Relaxed structures from a DFT study of a free-standing (110) film of 12 cation layers cut from cubic (Fm-3m) ZrO2; bare

They can include metastable forms, forms that only their symmetry keeps from distorting, and reference structures, such as a clean host or a free molecule. Many lattices were held, and may come from another functional. Learned potentials proposed many of the starting structures, and made any amorphous part.

A film (48 O and 24 Zr atoms), relaxed in r2SCAN+rVV10:
72
Lattice="5.0797 0 0 0 7.1838 0 0 0 34.2" pbc="T T F"
O 3.553 1.737 6.995
O 3.55 5.359 7.039
O 0.897 1.777 7.075
O 0.909 5.318 7.064
Zr 4.703 3.548 7.344
Zr 4.678 7.144 7.334
Zr 2.19 1.748 8.634
Zr 2.2 5.352 8.648
O 3.375 3.526 8.878
O 0.871 3.569 8.933
O 0.856 7.118 8.889
O 3.381 7.165 8.905
O 1.536 1.676 10.653
O 1.505 5.41 10.727
O 4.071 5.327 10.757
O 4.077 1.792 10.922
Zr 0.002 3.564 10.867
Zr 0.015 7.158 10.885
Zr 2.603 1.768 12.52
O 1.181 3.461 12.49
Zr 2.581 5.35 12.475
O 3.676 7.083 12.531
O 1.151 0.06 12.62
O 3.72 3.634 12.683
O 4.023 1.694 14.272
O 1.48 5.241 14.254
Zr 0.093 3.568 14.415
Zr 0.077 7.169 14.423
O 1.487 1.897 14.455
O 4.025 5.448 14.544
O 3.85 3.465 16.091
Zr 2.618 5.364 16.147
O 1.333 7.053 16.062
Zr 2.625 1.796 16.192
O 3.865 0.11 16.331
O 1.295 3.714 16.291
O 1.31 1.689 17.869
O 3.814 5.265 17.913
Zr 0.081 0.004 18.009
Zr 0.075 3.617 18.05
O 3.855 1.933 18.132
O 1.29 5.515 18.107
O 1.492 3.539 19.652
O 4.03 7.091 19.745
Zr 2.611 1.814 19.777
Zr 2.625 5.411 19.78
O 1.489 0.099 19.929
O 4.026 3.737 19.943
O 1.161 5.348 21.521
O 3.677 1.742 21.585
Zr 0.051 0.027 21.678
O 1.121 1.896 21.661
Zr 0.027 3.631 21.731
O 3.702 5.519 21.703
O 1.521 0.008 23.282
Zr 2.538 1.823 23.312
Zr 2.527 5.42 23.329
O 1.521 3.651 23.438
O 4.06 0.111 23.545
O 4.033 3.577 23.477
O 0.808 1.816 25.303
O 3.365 1.86 25.307
O 0.804 5.45 25.325
O 3.379 5.413 25.271
Zr 4.704 0.047 25.568
Zr 4.713 3.628 25.559
Zr 2.114 1.835 26.867
Zr 2.134 5.432 26.859
O 3.413 0.024 27.128
O 3.425 3.658 27.14
O 0.99 0.054 27.205
O 0.987 3.621 27.166

A film (48 O and 24 Zr atoms), relaxed in r2SCAN+rVV10:
72
Lattice="5.0797 0 0 0 7.1838 0 0 0 35.4" pbc="T T F"
O 0.712 1.564 7.017
O 3.58 4.923 7.384
O 0.932 5.328 7.668
O 3.524 1.703 7.847
Zr 4.854 3.355 7.782
Zr 4.948 7.145 7.767
Zr 2.392 5.188 9.052
O 1.2 3.204 9.259
O 1.124 0.122 9.42
O 3.676 6.809 9.414
Zr 2.611 1.633 9.604
O 3.768 3.62 9.63
O 1.464 5.139 11.009
O 3.998 1.541 11.104
Zr 0.093 3.515 11.294
Zr 0.105 7.019 11.31
O 1.418 1.821 11.473
O 4.098 5.351 11.636
O 3.89 3.279 12.979
O 1.351 6.895 12.957
Zr 2.651 5.284 13.075
Zr 2.606 1.698 13.161
O 1.312 3.708 13.24
O 3.898 0.1 13.269
O 1.314 1.58 14.759
O 3.854 5.163 14.768
Zr 0.071 3.544 14.931
Zr 0.041 7.117 14.957
O 1.308 5.489 15.143
O 3.863 1.905 15.151
O 1.321 3.387 16.6
O 3.869 6.976 16.61
Zr 2.612 1.783 16.796
Zr 2.572 5.362 16.782
O 1.322 0.162 16.948
O 3.867 3.752 16.959
O 3.862 1.632 18.45
O 1.327 5.225 18.439
Zr 0.073 0.01 18.603
Zr 0.032 3.615 18.616
O 1.33 2.001 18.79
O 3.862 5.59 18.799
O 1.326 7.072 20.248
O 3.849 3.489 20.256
Zr 2.583 1.861 20.442
Zr 2.614 5.432 20.469
O 3.857 0.214 20.64
O 1.316 3.816 20.632
O 1.361 1.694 22.13
Zr 0.07 0.096 22.237
O 3.855 5.271 22.158
Zr 0.115 3.693 22.326
O 3.895 2.083 22.442
O 1.353 5.699 22.423
O 1.564 3.627 23.763
O 3.964 7.158 23.927
Zr 2.651 1.96 24.091
Zr 2.639 5.464 24.105
O 1.466 0.253 24.298
O 4.011 3.839 24.39
Zr 0.078 0.161 25.797
O 1.236 5.358 25.771
O 3.671 1.673 25.981
O 1.144 2.171 25.985
O 3.748 5.774 26.14
Zr 4.94 3.792 26.346
O 0.991 0.092 27.552
Zr 2.415 1.837 27.633
Zr 2.323 5.624 27.618
O 3.481 3.651 27.732
O 1.05 4.055 28.015
O 3.258 0.232 28.383

A film (48 O and 24 Zr atoms), relaxed in r2SCAN+rVV10 with its symmetry held:
72
Lattice="5.0797 0 0 0 7.1838 0 0 0 33.8" pbc="T T F"
O 1.223 1.796 6.982
O 3.856 1.796 6.982
O 1.223 5.388 6.982
O 3.856 5.388 6.982
Zr 0 0 7.241
Zr 0 3.592 7.241
Zr 2.54 1.796 8.617
Zr 2.54 5.388 8.617
O 1.28 0 8.811
O 3.799 0 8.811
O 1.28 3.592 8.811
O 3.799 3.592 8.811
O 1.266 1.796 10.603
O 3.814 1.796 10.603
O 1.266 5.388 10.603
O 3.814 5.388 10.603
Zr 0 0 10.698
Zr 0 3.592 10.698
O 1.271 0 12.411
O 3.809 0 12.411
Zr 2.54 1.796 12.351
O 1.271 3.592 12.411
O 3.809 3.592 12.411
Zr 2.54 5.388 12.351
Zr 0 0 14.239
O 1.269 1.796 14.202
O 3.81 1.796 14.202
Zr 0 3.592 14.239
O 1.269 5.388 14.202
O 3.81 5.388 14.202
O 1.27 0 16.003
O 3.81 0 16.003
Zr 2.54 1.796 15.975
O 1.27 3.592 16.003
O 3.81 3.592 16.003
Zr 2.54 5.388 15.975
Zr 0 0 17.825
O 1.27 1.796 17.797
O 3.81 1.796 17.797
Zr 0 3.592 17.825
O 1.27 5.388 17.797
O 3.81 5.388 17.797
O 1.27 0 19.598
O 3.809 0 19.598
Zr 2.54 1.796 19.561
O 1.27 3.592 19.598
O 3.809 3.592 19.598
Zr 2.54 5.388 19.561
Zr 0 0 21.449
O 1.269 1.796 21.389
O 3.81 1.796 21.389
Zr 0 3.592 21.449
O 1.269 5.388 21.389
O 3.81 5.388 21.389
Zr 2.54 1.796 23.102
Zr 2.54 5.388 23.102
O 1.274 0 23.197
O 3.806 0 23.197
O 1.274 3.592 23.197
O 3.806 3.592 23.197
O 1.259 1.796 24.989
O 3.82 1.796 24.989
O 1.259 5.388 24.989
O 3.82 5.388 24.989
Zr 0 0 25.183
Zr 0 3.592 25.183
Zr 2.54 1.796 26.559
Zr 2.54 5.388 26.559
O 1.317 0 26.818
O 3.763 0 26.818
O 1.317 3.592 26.818
O 3.763 3.592 26.818

A film (48 O and 24 Zr atoms), relaxed in r2SCAN+rVV10:
72
Lattice="5.0797 0 0 0 7.1838 0 0 0 34.1" pbc="T T F"
O 1.71 1.799 6.978
O 4.361 1.797 7.029
O 1.71 5.391 6.978
O 4.361 5.389 7.029
Zr 0.577 0.002 7.302
Zr 0.577 3.594 7.302
Zr 3.071 1.798 8.597
Zr 3.071 5.39 8.597
O 1.899 0.003 8.846
O 1.899 3.595 8.846
O 4.41 0.002 8.878
O 4.41 3.593 8.878
O 3.714 1.798 10.656
O 3.714 5.39 10.656
Zr 0.162 0.003 10.849
O 1.158 1.798 10.795
Zr 0.162 3.595 10.849
O 1.158 5.39 10.795
Zr 2.645 1.798 12.442
Zr 2.645 5.39 12.442
O 4.111 0.001 12.53
O 4.111 3.593 12.53
O 1.585 0.002 12.554
O 1.585 3.594 12.554
O 3.629 1.798 14.323
O 3.629 5.39 14.323
Zr 0.049 0.002 14.392
O 1.089 1.798 14.353
Zr 0.049 3.594 14.392
O 1.089 5.39 14.353
O 1.505 0.002 16.145
Zr 2.56 1.798 16.101
O 1.505 3.594 16.145
Zr 2.56 5.39 16.101
O 4.045 0.002 16.151
O 4.045 3.594 16.151
O 3.576 1.798 17.947
O 3.576 5.39 17.947
Zr 5.061 0.002 17.997
O 1.037 1.798 17.952
Zr 5.061 3.593 17.997
O 1.037 5.39 17.952
O 1.452 0.002 19.745
Zr 2.491 1.797 19.705
O 1.452 3.593 19.745
Zr 2.491 5.389 19.705
O 3.991 0.002 19.775
O 3.991 3.594 19.775
O 0.951 1.797 21.544
O 0.951 5.389 21.544
O 3.504 1.799 21.569
O 3.505 5.391 21.569
Zr 4.97 0.001 21.658
Zr 4.97 3.593 21.658
Zr 2.371 1.797 23.248
Zr 2.371 5.389 23.248
O 1.375 0.001 23.304
O 1.375 3.593 23.304
O 3.899 0.002 23.443
O 3.899 3.594 23.443
O 3.199 1.799 25.221
O 3.199 5.391 25.221
O 0.63 1.797 25.254
O 0.63 5.389 25.254
Zr 4.538 0.002 25.503
Zr 4.538 3.594 25.503
Zr 1.952 1.798 26.797
Zr 1.952 5.39 26.797
O 0.818 0.001 27.122
O 3.248 0.003 27.07
O 0.818 3.593 27.122
O 3.248 3.595 27.07
